Relaxed point defects in LaCdAsO (R-3m)

Each is one defect in a periodic cell, named by the atoms that it adds and removes. Nearby atoms may have rearranged, and its site needn't be the most stable one. Unless it was free, the lattice is the bulk crystal's, which may come from another functional.

O in place of one As atom (As13Cd14La14O15, charge +1), loosely relaxed in r2SCAN:
56
Lattice="8.5293 7.3866 0 -2.1323 11.0798 0 0 4.9244 10.903" pbc="T T T"
Cd 4.14 12.225 0.835
Cd 6.394 16.201 0.842
Cd 0.146 4.837 0.852
Cd 4.187 4.916 0.949
Cd 6.437 8.553 0.944
Cd 2.189 8.685 0.934
Cd 0.021 12.297 0.978
As -0.007 2.466 1.908
As 2.083 6.226 1.882
As 0.009 9.799 1.91
As 4.36 9.867 1.895
As 2.177 13.537 1.901
As 4.224 17.149 1.895
O 6.401 13.539 3.193
La -0.214 7.269 3.923
La 6.406 11.312 3.942
La 4.465 14.644 3.937
La 2.156 3.701 4.008
La 4.275 7.386 4.008
La 2.124 11.046 4.016
La 6.368 18.477 4.023
O 0.105 4.876 4.612
O 6.405 8.529 4.592
O 2.246 8.665 4.595
O 4.169 12.246 4.627
O -0.005 12.314 4.585
O 2.041 16.058 4.596
O 6.392 16.115 4.608
O -0.061 7.364 6.27
O 4.28 7.374 6.322
O 2.059 11.05 6.332
O 6.415 11.129 6.274
O 0.022 14.744 6.327
O 4.322 14.756 6.271
O 6.4 18.501 6.349
La 0.026 4.934 6.907
La 2.127 8.597 6.856
La 6.38 8.661 6.853
La 0.021 12.324 6.887
La 4.254 12.307 6.914
La 2.149 15.998 6.855
La 6.394 15.996 6.893
As 4.223 9.854 8.922
As 6.413 13.52 8.945
As 2.153 13.571 8.945
As 2.14 6.164 8.954
As 4.231 17.244 9.023
As 6.401 20.98 9.038
As 0.013 9.831 9.054
Cd 6.39 18.483 9.674
Cd 0 7.309 9.9
Cd 2.16 11.142 9.875
Cd 6.307 11.075 9.882
Cd 4.308 14.727 9.874
Cd 0.068 14.81 9.885
Cd 2.074 18.513 9.892

O in place of one La atom (As14Cd14La13O15, charge -3), loosely relaxed in r2SCAN:
56
Lattice="8.5293 7.3866 0 -2.1323 11.0798 0 0 4.9244 10.903" pbc="T T T"
Cd 4.301 12.294 0.821
Cd -0.017 4.869 0.882
Cd 4.3 4.9 0.963
Cd 2.09 8.602 0.96
Cd -0.022 12.241 1.025
Cd 6.458 8.553 1.078
Cd 6.408 16.035 1.053
As 2.116 6.099 1.803
As 4.278 9.83 1.757
As 2.169 13.479 1.782
As 6.4 13.502 1.807
As 0.021 2.447 1.887
As 0.004 9.818 2.008
As 4.261 17.197 1.985
La -0.024 7.267 3.961
La 4.184 7.355 3.961
La 2.225 11.024 3.98
La 6.39 11.054 3.953
La 0.038 14.712 3.956
La 4.243 14.674 3.957
O 0.018 4.892 4.546
O 2.103 8.487 4.539
O 4.288 12.282 4.522
O 2.116 15.93 4.536
O 5.661 8.99 4.658
O 0.733 12.635 4.679
O 6.378 15.348 4.675
O 6.391 20.312 5.722
O 6.374 18.876 6.181
O 4.132 7.227 6.291
O 0.042 7.262 6.32
O 2.349 10.865 6.28
O 6.376 11.219 6.314
O 4.205 14.67 6.31
O 0.019 14.888 6.313
La 6.382 8.765 6.798
La -0.02 12.449 6.808
La 0.022 4.819 6.875
La 2.153 8.534 6.869
La 4.244 12.244 6.883
La 6.407 15.688 6.87
La 2.122 15.989 6.871
As -0.044 9.832 8.783
As 4.31 17.232 8.789
As 4.262 9.814 8.95
As 2.111 13.519 8.934
As 2.112 6.115 8.999
As 6.404 13.485 8.976
As 6.388 20.949 9.059
Cd 2.085 11.029 9.839
Cd 6.409 18.453 9.839
Cd -0.008 7.397 9.94
Cd 4.268 14.763 9.859
Cd 2.151 18.406 9.858
Cd 6.364 11.039 10.023
Cd 0.012 14.751 10.021

O in place of one La atom (As14Cd14La13O15, charge -5), loosely relaxed in r2SCAN:
56
Lattice="8.5293 7.3866 0 -2.1323 11.0798 0 0 4.9244 10.903" pbc="T T T"
Cd 0.021 4.856 0.894
Cd 4.328 4.899 0.939
Cd 2.092 8.581 0.936
Cd 4.266 12.268 0.867
Cd 6.45 8.575 1.004
Cd -0.031 12.254 1.008
Cd 6.403 16.006 1.081
As 2.145 6.091 1.825
As 4.269 9.803 1.795
As 2.143 13.496 1.821
As 6.404 13.466 1.819
As 0.016 2.432 1.922
As 0.013 9.824 1.978
As 4.271 17.217 1.976
La -0.022 7.319 3.971
La 4.196 7.342 3.962
La 2.231 11.033 3.984
La 6.466 11.038 4.012
La -0.012 14.713 4.005
La 4.247 14.683 3.96
O 0.015 5.019 4.496
O 2.146 8.511 4.507
O 4.248 12.309 4.496
O 2.135 15.931 4.505
O 5.781 8.92 4.634
O 6.368 15.364 4.623
O 0.628 12.577 4.666
O 6.355 20.927 5.794
O 2.437 10.802 6.243
O 4.108 7.184 6.266
O 0.087 7.405 6.295
O 6.287 11.349 6.304
O 4.167 14.707 6.295
O 0.08 14.991 6.31
O 6.357 18.197 6.454
La -0.389 12.374 6.684
La 4.545 19.726 6.688
La -0.001 4.735 6.822
La 6.416 15.925 6.818
La 2.182 8.52 6.853
La 4.235 12.272 6.863
La 2.128 15.97 6.857
As 0.02 9.842 8.882
As 4.33 9.782 8.915
As 2.06 13.47 8.902
As 4.257 17.211 8.906
As 2.091 6.101 9.01
As 6.396 13.515 8.975
As 6.377 20.92 9.119
Cd 2.175 11.005 9.84
Cd 4.212 14.717 9.847
Cd -0.017 7.394 9.924
Cd 2.114 18.409 9.883
Cd 6.406 18.401 9.88
Cd 6.364 11.071 9.991
Cd 0.016 14.733 9.996

O in place of one Cd atom (As14Cd13La14O15, charge -2), loosely relaxed in r2SCAN:
56
Lattice="8.5293 7.3866 0 -2.1323 11.0798 0 0 4.9244 10.903" pbc="T T T"
Cd -0.13 5.039 0.877
Cd 6.412 15.81 0.865
Cd 4.298 5.001 1.009
Cd 2.141 8.622 0.997
Cd 6.487 8.62 1.005
Cd 0.009 12.284 1.002
Cd 4.5 12.409 1.237
As 0.063 2.541 1.934
As 2.122 6.15 1.937
As -0.019 9.815 1.927
As 4.313 9.854 1.912
As 2.206 13.546 1.864
As 4.344 17.22 1.933
As 6.512 13.597 2.23
La 4.279 7.404 4.032
La 2.146 11.088 4.017
La 6.448 11.086 4.047
La 6.447 18.5 3.992
La 2.184 3.731 4.06
La 0.052 7.409 4.056
La 4.306 14.805 4.052
O 6.411 8.606 4.645
O 2.159 8.665 4.62
O 4.25 12.274 4.63
O 0.115 12.383 4.578
O 0.078 4.901 4.666
O 2.214 16.067 4.674
O 6.405 16.087 4.667
O 0.057 7.403 6.331
O 4.193 7.45 6.338
O 2.139 11.073 6.337
O 6.424 11.125 6.329
O 4.295 14.68 6.331
O 6.56 18.599 6.254
O 0.015 14.781 6.354
La 4.287 12.325 6.934
La 0.04 12.352 6.942
La 0.036 4.899 6.977
La 2.123 8.653 6.961
La 2.285 16.11 7.028
La 6.389 16.089 6.968
La 4.319 19.63 6.97
O 4.413 17.306 7.502
As 2.085 6.151 9.014
As 4.275 9.915 9.023
As 2.115 13.538 9.01
As 6.406 13.564 9.016
As 6.405 20.74 9.049
As -0.195 9.981 9.064
As 4.147 17.226 9.374
Cd 0.001 7.496 9.882
Cd 2.057 11.047 9.887
Cd 6.5 11.079 9.902
Cd -0.062 14.741 9.904
Cd 4.25 14.693 9.98
Cd 2.001 18.552 9.96

O in place of one Cd atom (As14Cd13La14O15, charge -4), loosely relaxed in r2SCAN:
56
Lattice="8.5293 7.3866 0 -2.1323 11.0798 0 0 4.9244 10.903" pbc="T T T"
Cd 4.694 12.227 0.721
Cd -0.374 4.875 0.754
Cd 6.406 15.855 0.802
Cd 4.237 4.962 1.001
Cd 2.192 8.672 0.994
Cd -0.005 12.401 1.003
Cd 6.389 8.806 1.218
As 2.27 13.52 1.835
As 4.3 17.308 1.791
As 2.031 6.148 1.855
As -0.035 9.867 1.88
As 0.102 2.542 2.135
As 6.4 13.626 2.139
As 4.171 9.927 2.158
La 2.17 3.743 3.993
La 0.01 7.43 4
La 4.225 7.449 3.988
La 2.089 11.128 3.991
La 6.384 11.149 3.963
La 4.25 14.84 3.989
La 6.388 18.524 3.971
O 0.083 5.008 4.628
O 6.385 8.49 4.599
O 2.082 8.682 4.608
O 0.063 12.376 4.616
O 4.233 12.423 4.615
O 2.138 16.095 4.572
O 6.369 16.097 4.616
O 6.41 11.017 6.215
O 4.196 7.438 6.305
O 0.044 7.489 6.29
O 2.13 11.126 6.311
O 0.054 14.821 6.32
O 4.17 14.859 6.279
O 6.452 18.579 6.264
La 0.049 4.941 6.908
La 2.102 8.7 6.936
La 0.007 12.371 6.945
La 4.235 12.362 6.883
La 2.165 16.104 6.927
La 6.418 16.121 6.917
La 4.293 19.733 6.906
As 6.403 13.481 8.538
As -0.059 10.016 8.925
As 4.294 17.383 8.879
As 4.283 9.927 8.974
As 6.407 20.883 8.978
As 2.052 6.279 9.052
As 2.207 13.648 9.057
Cd 4.502 14.868 9.719
Cd -0.251 7.495 9.767
Cd 2.091 11.099 9.909
Cd 6.464 11.205 9.86
Cd -0.035 14.835 9.867
Cd 2.18 18.497 9.908
O 6.367 15.547 10.883

As in place of one O atom (As15Cd14La14O13, charge -1), relaxed in r2SCAN:
56
Lattice="8.5293 7.3866 0 -2.1323 11.0798 0 0 4.9244 10.903" pbc="T T T"
Cd -0.008 4.91 0.927
Cd 4.272 12.329 0.899
Cd 6.399 15.973 0.914
Cd 4.218 4.905 0.963
Cd 2.153 8.615 0.999
Cd 6.386 8.607 0.978
Cd 0.016 12.303 0.959
As 2.115 6.145 1.925
As 0.007 9.827 1.949
As 4.27 9.868 1.895
As 2.144 13.528 1.881
As 6.4 13.516 1.868
As 4.221 17.188 1.923
As 0.011 2.452 1.957
La 6.33 18.397 3.571
La 2.196 3.719 4
La -0.036 7.309 3.995
La 4.193 7.42 3.996
La 2.182 11.095 4.002
La 6.365 11.096 3.995
La 4.252 14.711 3.988
O 0.006 4.913 4.6
O 2.107 8.611 4.598
O 6.021 8.816 4.583
O 4.278 12.306 4.585
O 0.492 12.582 4.616
O 6.368 15.587 4.583
O 2.145 16.038 4.598
O 0.04 7.292 6.336
O 4.149 7.388 6.341
O 6.364 11.167 6.338
O 4.199 14.688 6.338
O 0.054 14.889 6.347
As 6.451 18.499 6.299
O 2.258 11.052 6.35
La 0.041 4.888 6.911
La 2.079 8.614 6.907
La 6.153 8.761 6.902
La 4.281 12.312 6.933
La 0.311 12.486 6.916
La 6.385 15.726 6.905
La 2.164 16.065 6.91
As 4.256 17.257 8.935
As 2.133 6.159 9.014
As 0.001 9.846 8.981
As 4.207 9.878 9.035
As 6.402 20.94 8.992
As 6.412 13.51 9.059
As 2.181 13.596 9.068
Cd 6.392 18.456 9.825
Cd 0.018 7.4 9.939
Cd 6.394 11.036 9.934
Cd -0.011 14.777 9.936
Cd 2.146 18.459 9.93
Cd 2.08 11.104 9.958
Cd 4.302 14.835 9.96

As in place of one La atom (As15Cd14La13O14, charge -2), loosely relaxed in r2SCAN:
56
Lattice="8.5293 7.3866 0 -2.1323 11.0798 0 0 4.9244 10.903" pbc="T T T"
Cd 2.105 8.626 0.942
Cd 4.272 12.342 0.939
Cd -0.022 4.893 1.009
Cd 4.291 4.941 0.958
Cd 6.377 16.049 0.982
Cd 6.415 8.606 1.086
Cd -0.048 12.3 1.056
As 2.128 6.156 1.858
As -0.008 9.827 1.898
As 4.236 9.869 1.85
As 2.125 13.54 1.864
As 6.39 13.581 1.901
As 4.257 17.226 1.922
As -0.013 2.461 1.985
La 2.145 3.725 3.999
La 0.036 7.411 4.007
La 4.239 7.409 3.979
La 2.089 11.069 4.006
La 6.338 11.117 3.973
La 4.192 14.778 3.99
As -1.498 10.378 4.519
O 0.016 4.989 4.573
O 2.158 8.516 4.59
O 4.243 12.338 4.576
O 2.139 15.971 4.587
O 6.34 15.953 4.614
O 5.85 8.943 4.662
O 0.478 12.624 4.685
O -0.021 7.341 6.329
O 4.239 7.283 6.328
O 2.205 10.995 6.333
O 6.418 11.189 6.305
O 4.282 14.748 6.302
O -0.028 14.899 6.33
O 6.271 18.356 6.264
La 6.347 8.626 6.814
La 0.01 4.944 6.898
La 2.122 8.617 6.916
La 0.066 12.273 6.852
La 4.291 12.311 6.9
La 2.108 16.011 6.919
La 6.427 15.941 7.005
As -0.005 9.85 8.949
As 4.266 9.831 8.915
As 2.108 13.527 8.926
As 6.378 20.913 8.906
As 2.102 6.165 9.008
As 6.394 13.531 9.013
As 4.265 17.242 8.955
Cd 2.141 11.062 9.914
Cd -0.032 14.759 9.917
Cd 4.248 14.764 9.927
Cd 2.112 18.46 9.932
Cd 6.403 18.485 9.92
Cd -0.02 7.395 10.022
Cd 6.385 11.052 9.96

As in place of one La atom (As15Cd14La13O14, charge -4), loosely relaxed in r2SCAN:
56
Lattice="8.5293 7.3866 0 -2.1323 11.0798 0 0 4.9244 10.903" pbc="T T T"
Cd 4.258 12.319 0.846
Cd -0.022 4.885 0.941
Cd 4.281 4.955 0.949
Cd 2.063 8.655 0.985
Cd -0.074 12.289 1.02
Cd 6.372 16.059 1.022
Cd 6.419 8.593 1.099
As 2.101 6.162 1.839
As 4.239 9.877 1.827
As 2.113 13.524 1.775
As 6.37 13.546 1.777
As -0.014 2.471 1.97
As -0.045 9.857 1.993
As 4.241 17.208 1.973
La 2.179 3.767 3.986
La -0.085 7.368 4.021
La 4.212 7.438 3.991
La 2.094 11.096 4.035
La 6.352 11.156 3.99
La 4.119 14.614 4.018
O -0.005 4.955 4.552
O 2.186 8.56 4.567
O 5.879 8.962 4.649
O 4.255 12.255 4.557
O 2.018 16.098 4.556
As -1.26 10.62 4.678
O 6.272 14.769 4.83
O 1.176 13.041 4.869
O 4.246 7.323 6.334
O 6.411 11.172 6.322
O 3.977 14.731 6.331
O -0.143 14.914 6.347
O 0.129 7.319 6.355
O 2.313 10.956 6.372
O 6.348 18.542 6.446
La 6.373 8.65 6.81
La 0.047 12.347 6.771
La 6.433 15.977 6.753
La -0.029 4.97 6.894
La 2.119 8.628 6.882
La 4.242 12.323 6.894
La 2.053 16.009 6.889
As -0.017 9.86 8.876
As 4.272 9.864 8.939
As 4.257 17.222 8.86
As 2.081 6.17 9.028
As 2.075 13.537 8.978
As 6.373 13.571 8.97
As 6.366 20.954 8.963
Cd 2.104 11.055 9.898
Cd 4.233 14.772 9.902
Cd 2.131 18.464 9.875
Cd 6.389 18.473 9.85
Cd -0.052 7.432 9.977
Cd 6.379 11.102 9.978
Cd -0.05 14.775 9.959

As in place of one Cd atom (As15Cd13La14O14, charge +1), loosely relaxed in r2SCAN:
56
Lattice="8.5293 7.3866 0 -2.1323 11.0798 0 0 4.9244 10.903" pbc="T T T"
Cd 4.257 4.92 0.979
Cd 2.143 8.635 0.975
Cd 6.418 8.605 0.982
Cd 0.009 12.3 0.976
Cd 4.317 12.33 1.05
Cd 6.397 15.951 1.044
Cd -0.043 4.949 1.051
As 0.014 2.46 1.911
As 2.131 6.157 1.899
As 0.002 9.835 1.914
As 4.279 9.844 1.902
As 2.146 13.529 1.899
As 4.265 17.22 1.912
As 6.398 13.536 2.101
La 2.135 3.69 3.97
La -0.003 7.382 3.972
La 4.257 7.385 3.971
La 2.128 11.075 3.984
La 6.386 11.082 3.993
La 4.259 14.761 3.987
La 6.389 18.465 3.971
O 0.041 4.914 4.6
O 2.153 8.624 4.59
O 6.382 8.614 4.582
O 0.014 12.323 4.575
O 4.238 12.296 4.618
O 2.117 16.009 4.589
O 6.4 16.027 4.587
O 0.014 7.378 6.289
O 4.258 7.383 6.295
O 2.112 11.068 6.304
O 6.415 11.086 6.303
O 0.016 14.771 6.3
O 4.278 14.785 6.301
O 6.388 18.484 6.271
La 0.019 4.942 6.877
La 2.153 8.617 6.879
La 0.022 12.328 6.867
La 4.267 12.311 6.913
La 2.129 16.005 6.875
La 6.413 16.008 6.864
La 4.258 19.712 6.87
As 2.137 6.162 8.988
As -0.103 9.921 8.973
As 4.215 9.853 8.97
As 6.435 13.517 8.976
As 2.152 13.598 8.966
As 4.369 17.298 8.961
As 6.382 20.82 8.988
As 6.388 18.447 9.841
Cd 6.367 11.042 9.948
Cd 2.105 11.133 9.95
Cd 4.318 14.772 9.949
Cd -0.002 7.408 9.952
Cd -0.013 14.754 9.952
Cd 2.155 18.477 9.952

La in place of one O atom (As14Cd14La15O13, charge +1), loosely relaxed in r2SCAN:
56
Lattice="8.5293 7.3866 0 -2.1323 11.0798 0 0 4.9244 10.903" pbc="T T T"
Cd 0.01 12.319 0.928
Cd 4.237 4.939 1.002
Cd 6.408 8.592 0.996
Cd 2.116 8.669 1.003
Cd 4.256 12.318 1.031
Cd 6.412 16.009 1.035
Cd 0.009 4.88 1.056
As 0.01 2.416 1.944
As 2.112 6.181 1.901
As 4.276 9.849 1.891
As 2.129 13.547 1.882
As 4.278 17.22 1.945
As -0.035 9.88 1.951
As 6.406 13.536 2.033
La 2.133 3.699 3.969
La 0.009 7.387 3.994
La 4.23 7.387 3.969
La 2.133 11.083 3.972
La 6.386 11.055 3.983
La 4.215 14.776 3.993
La 6.359 18.455 3.96
O 0.048 4.854 4.586
O 2.058 8.645 4.58
O 6.266 8.669 4.558
O 4.257 12.317 4.555
O 0.147 12.395 4.584
O 6.406 15.93 4.623
O 2.182 16.073 4.572
O 0.022 7.2 6.316
O 4.088 7.46 6.3
O 2.25 11.1 6.311
O 6.301 11.16 6.307
O 4.203 14.666 6.315
O 0.156 14.883 6.298
La 0.077 4.789 6.883
La 2.015 8.638 6.895
La 6.005 8.832 6.913
La 4.268 12.306 6.896
La 0.404 12.557 6.907
La 6.418 15.515 6.938
La 2.216 16.124 6.895
La 6.39 18.45 7.11
As 6.402 20.813 8.926
As 2.138 6.153 8.99
As -0.092 9.898 8.953
As 4.372 17.303 8.953
As 4.14 9.882 9.051
As 6.448 13.404 9.059
As 2.198 13.658 9.067
Cd 0.011 7.402 9.917
Cd 2.034 11.163 9.95
Cd -0.047 14.768 9.93
Cd 4.374 14.821 9.942
Cd 2.154 18.455 9.911
Cd 6.394 10.938 9.958
Cd 6.42 18.466 10.295

La in place of one O atom (As14Cd14La15O13, charge +3, atomic moments summing to 1.1 μB), loosely relaxed in r2SCAN:
56
Lattice="8.5293 7.3866 0 -2.1323 11.0798 0 0 4.9244 10.903" pbc="T T T"
Cd -0.028 12.301 0.834
Cd -0.092 4.966 0.945
Cd 4.168 4.901 1.021
Cd 6.37 8.538 1.029
Cd 2.27 8.631 0.984
Cd 6.391 16.01 0.963
Cd 4.241 12.261 1.061
As -0.025 2.511 1.808
As 0.062 9.802 1.777
As 2.029 6.153 1.929
As 2.065 13.475 1.887
As 6.342 13.588 2.042
As 4.23 17.161 1.999
As 4.339 9.818 2.105
La 6.543 18.532 3.543
La 4.033 7.252 3.895
La 4.007 14.652 3.916
La 2.047 3.674 3.971
La 0.002 7.444 4.02
La 2.11 11.03 3.987
La 6.444 11.195 3.989
O 4.175 12.329 4.544
O 0.016 4.835 4.594
O 1.986 8.589 4.585
O 2.061 16.012 4.555
O -0.057 12.272 4.714
O 6.782 16.651 5.066
O 5.111 19.564 5.134
O 4.115 7.469 6.217
O 4.24 14.686 6.241
O -0.03 7.165 6.328
O 2.243 11.042 6.322
O 6.252 11.183 6.292
O 0.112 14.853 6.309
La 6.434 18.449 6.742
La 0.064 4.827 6.928
La 1.998 8.623 6.927
La 4.245 12.295 6.899
La 2.17 16.113 6.888
La 5.841 8.907 7.003
La 0.548 12.638 6.99
La 6.355 15.374 7.043
As 4.364 17.308 8.773
As 2.149 6.163 8.942
As -0.125 9.927 8.901
As 6.403 20.809 8.862
As 2.292 13.682 9.11
As 4.091 9.888 9.154
As 6.42 13.37 9.164
Cd 0.012 7.429 9.876
Cd -0.021 14.748 9.856
Cd 2.188 18.417 9.906
Cd 6.396 10.894 10.005
Cd 1.977 11.172 9.958
Cd 4.418 14.919 10.005
Cd 6.305 18.463 10.146

La in place of one O atom (As14Cd14La15O13, charge +5), loosely relaxed in r2SCAN:
56
Lattice="8.5293 7.3866 0 -2.1323 11.0798 0 0 4.9244 10.903" pbc="T T T"
Cd -0.003 12.316 0.861
Cd 6.444 16 0.89
Cd 4.157 4.857 1.032
Cd -0.056 4.985 0.97
Cd 6.384 8.539 0.99
Cd 2.281 8.635 1.029
Cd 4.247 12.325 1.048
As -0.016 2.519 1.807
As 0.077 9.814 1.805
As 4.231 17.12 1.873
As 2.084 6.164 1.957
As 4.37 9.855 2.033
As 2.069 13.469 1.974
As 6.371 13.608 1.978
La 6.432 18.467 3.37
La 4.081 14.701 3.936
La 2.058 3.764 3.973
La 4.211 7.286 3.958
La 0.06 7.425 3.99
La 2.225 10.979 3.96
La 6.433 11.233 3.959
O 4.268 12.328 4.53
O 0.044 4.873 4.601
O 2.039 8.612 4.59
O 2.116 16.07 4.572
O -0.543 12.087 5.045
O 6.563 16.637 5.082
O 4.792 19.274 5.086
O -0.041 7.195 6.311
O 4.12 7.5 6.283
O 6.26 11.106 6.272
O 2.244 11.157 6.281
O 4.262 14.675 6.267
O 0.185 14.84 6.299
La 6.439 18.486 6.467
La 0.089 4.842 6.946
La 2.003 8.609 6.934
La 4.277 12.311 6.903
La 2.183 16.127 6.925
La 5.837 8.917 7.091
La 0.581 12.656 7.094
La 6.391 15.377 7.097
As -0.125 9.932 8.816
As 6.403 20.818 8.802
As 4.338 17.303 8.857
As 2.136 6.168 8.953
As 4.051 9.89 9.149
As 6.451 13.365 9.131
As 2.296 13.677 9.155
Cd 0.022 7.457 9.884
Cd -0.02 14.77 9.877
Cd 2.148 18.424 9.937
Cd 6.38 10.893 9.966
Cd 1.956 11.167 10.004
Cd 4.434 14.884 10.022
Cd 6.36 18.472 10.066

La in place of one O atom (As14Cd14La15O13, charge -1), relaxed in r2SCAN:
56
Lattice="8.5293 7.3866 0 -2.1323 11.0798 0 0 4.9244 10.903" pbc="T T T"
Cd 0.006 12.31 0.942
Cd 4.26 4.944 0.966
Cd 2.109 8.645 0.971
Cd 6.418 8.601 0.975
Cd 4.233 12.297 1.025
Cd 0.027 4.849 1.071
Cd 6.401 16.048 1.062
As 2.13 6.169 1.9
As 4.27 9.825 1.877
As 2.124 13.559 1.876
As 0.013 2.394 1.977
As -0.003 9.871 1.958
As 4.253 17.233 1.95
As 6.403 13.526 2.095
La 2.139 3.691 3.961
La 0.014 7.38 3.983
La 4.226 7.38 3.97
La 6.382 11.038 3.973
La 2.143 11.083 3.954
La 4.22 14.781 3.976
La 6.361 18.406 4.026
O 6.185 8.707 4.497
O 4.251 12.304 4.541
O 0.253 12.444 4.495
O 6.393 15.844 4.499
O 0.045 4.887 4.573
O 2.093 8.629 4.568
O 2.161 16.062 4.565
O 0.031 7.242 6.297
O 4.106 7.435 6.301
O 2.249 11.095 6.293
O 6.319 11.156 6.289
O 4.205 14.665 6.287
O 0.124 14.866 6.289
La 6.114 8.766 6.837
La 0.293 12.475 6.813
La 6.418 15.683 6.83
La 0.056 4.803 6.861
La 2.029 8.647 6.877
La 4.272 12.318 6.872
La 2.207 16.105 6.884
La 6.403 18.462 7.562
As 2.131 6.157 8.969
As 4.193 9.887 8.992
As 6.419 13.48 8.998
As 2.161 13.613 9.001
As -0.003 9.839 9.076
As 4.261 17.265 9.061
As 6.402 20.937 9.055
Cd 0.001 7.35 9.929
Cd 6.365 11.033 9.942
Cd 2.1 11.147 9.938
Cd 0.007 14.794 9.938
Cd 4.317 14.778 9.921
Cd 2.104 18.495 9.91
Cd 6.418 18.48 10.434

La in place of one O atom (As14Cd14La15O13, charge +2, atomic moments summing to 0.6 μB), loosely relaxed in r2SCAN:
56
Lattice="8.5293 7.3866 0 -2.1323 11.0798 0 0 4.9244 10.903" pbc="T T T"
Cd -0.013 12.321 0.84
Cd -0.172 5.011 0.948
Cd 6.389 15.948 0.922
Cd 4.153 4.833 1.033
Cd 6.272 8.576 1.044
Cd 2.361 8.686 1.024
Cd 4.243 12.169 1.092
As -0.052 2.523 1.781
As 0.071 9.79 1.758
As 2.008 6.151 1.899
As 2.06 13.432 1.963
As 4.216 17.145 1.964
As 6.301 13.602 2.129
As 4.355 9.794 2.357
La 6.513 18.521 3.463
La 3.974 7.227 3.888
La 3.967 14.6 3.908
La 2.02 3.639 3.989
La -0.015 7.454 4.028
La 2.104 11.019 4.037
La 6.443 11.236 4.007
O 0.049 4.834 4.625
O 1.938 8.591 4.607
O 4.149 12.305 4.601
O 2.009 15.993 4.556
O -0.128 12.238 4.806
O 6.878 16.671 5.032
O 5.193 19.595 5.125
O 4.049 7.495 6.198
O 4.226 14.626 6.223
O 6.291 11.233 6.323
O 0.092 14.824 6.337
O -0.013 7.154 6.352
O 2.237 11.041 6.385
La 6.585 18.502 6.647
La 1.981 8.618 6.946
La 5.831 8.911 6.913
La 4.259 12.292 6.936
La 2.132 16.118 6.861
La 0.059 4.828 6.96
La 6.331 15.363 6.967
La 0.596 12.68 7.077
As 4.423 17.38 8.177
As 6.417 20.76 8.896
As 2.221 6.172 8.983
As -0.142 9.967 8.952
As 4.119 9.801 9.178
As 6.376 13.458 9.209
As 2.361 13.737 9.157
Cd 0.037 7.434 9.859
Cd -0.012 14.74 9.874
Cd 4.43 15.234 9.934
Cd 2.425 18.287 9.883
Cd 6.389 10.933 9.964
Cd 2.025 11.176 9.982
Cd 6.071 18.291 10.088

La in place of one O atom (As14Cd14La15O13, charge +4, atomic moments summing to 0.6 μB), relaxed in r2SCAN:
56
Lattice="8.5293 7.3866 0 -2.1323 11.0798 0 0 4.9244 10.903" pbc="T T T"
Cd -0.045 12.323 0.852
Cd 6.406 16.029 0.904
Cd 4.136 4.901 1.016
Cd -0.084 4.976 0.951
Cd 6.355 8.552 1.028
Cd 2.261 8.657 0.991
Cd 4.207 12.317 1.059
As 0.057 9.82 1.765
As -0.045 2.523 1.853
As 2.031 6.191 1.937
As 2.028 13.494 1.938
As 4.21 17.15 1.928
As 6.337 13.623 1.975
As 4.324 9.862 2.073
La 6.492 18.457 3.471
La 2.022 3.81 3.929
La 4.072 7.295 3.912
La 6.386 11.301 3.945
La 4.014 14.693 3.913
La -0.024 7.501 4.039
La 2.081 11.012 4.012
O 4.204 12.365 4.533
O 2.071 16.076 4.546
O -0.002 4.878 4.589
O 1.999 8.62 4.599
O -0.242 11.98 4.903
O 6.783 16.516 4.999
O 5.044 19.237 5.244
O 4.138 7.494 6.244
O 4.217 14.709 6.244
O 2.257 11.092 6.328
O 6.228 11.114 6.255
O 0.13 14.876 6.258
O -0.009 7.182 6.355
La 6.608 18.372 6.641
La 0.075 4.853 6.926
La 2.027 8.611 6.945
La 4.248 12.292 6.893
La 2.185 16.15 6.889
La 5.908 8.903 7.047
La 0.585 12.728 7.023
La 6.335 15.323 7.049
As 4.367 17.285 8.837
As 6.43 20.812 8.791
As -0.102 9.907 8.912
As 2.152 6.163 8.953
As 4.096 9.88 9.143
As 2.317 13.684 9.138
As 6.443 13.349 9.162
Cd 0.016 7.417 9.892
Cd -0.006 14.756 9.858
Cd 2.175 18.415 9.926
Cd 6.407 10.875 9.983
Cd 1.994 11.175 9.971
Cd 4.446 14.887 10.024
Cd 6.334 18.498 10.092

La in place of one O atom (As14Cd14La15O13, charge -2, atomic moments summing to 0.5 μB), loosely relaxed in r2SCAN:
56
Lattice="8.5293 7.3866 0 -2.1323 11.0798 0 0 4.9244 10.903" pbc="T T T"
Cd 4.253 4.951 0.959
Cd 6.426 8.594 0.978
Cd 2.109 8.661 0.974
Cd 0.001 12.313 0.954
Cd 4.235 12.303 1.011
Cd 6.401 16.063 1.045
Cd 0.022 4.842 1.078
As 2.121 6.182 1.898
As 4.277 9.836 1.881
As 2.126 13.565 1.87
As 0.015 2.397 2.013
As -0.006 9.876 1.97
As 4.244 17.223 1.962
As 6.4 13.539 2.089
La 2.148 3.708 3.976
La 0 7.373 3.992
La 4.216 7.392 3.968
La 2.15 11.087 3.968
La 6.381 11.061 3.989
La 4.209 14.759 3.975
La 6.314 18.371 4.028
O 6.179 8.692 4.493
O 4.231 12.282 4.527
O 0.333 12.498 4.519
O 6.377 15.921 4.47
O 2.13 16.076 4.546
O 0.06 4.888 4.566
O 2.12 8.641 4.554
O 0.135 7.286 6.293
O 4.108 7.434 6.301
O 2.263 11.104 6.307
O 6.304 11.061 6.296
O 4.09 14.694 6.276
O 0.115 14.877 6.302
La -0.009 4.852 6.848
La 6.132 8.736 6.833
La 0.3 12.488 6.816
La 6.402 15.576 6.766
La 2.042 8.665 6.873
La 4.326 12.347 6.854
La 2.182 16.107 6.878
La 6.42 18.419 7.556
As 2.128 6.153 8.986
As 4.204 9.885 8.995
As 6.423 13.475 9.042
As 2.161 13.606 9.014
As 6.401 20.922 9.04
As 0.01 9.821 9.085
As 4.264 17.247 9.05
Cd 6.373 11.022 9.939
Cd 2.103 11.139 9.935
Cd -0.001 14.786 9.932
Cd 4.316 14.774 9.929
Cd 2.114 18.489 9.904
Cd 0.007 7.346 9.953
Cd 6.425 18.479 10.427
